Relaxed crystal structures

Ca2FeIr5B2 (P4/mbm), relaxed in r2SCAN:
{"group": "P4/mbm", "cell": {"a": 9.661, "c": 2.97}, "sites": [["Ca", "4g", 0.1775, 0.6775, 0], ["Fe", "2a", 0, 0, 0], ["Ir", "2c", 0, 0.5, 0.5], ["Ir", "8j", 0.0674, 0.2181, 0.5], ["B", "4g", 0.3766, 0.8766, 0]]}
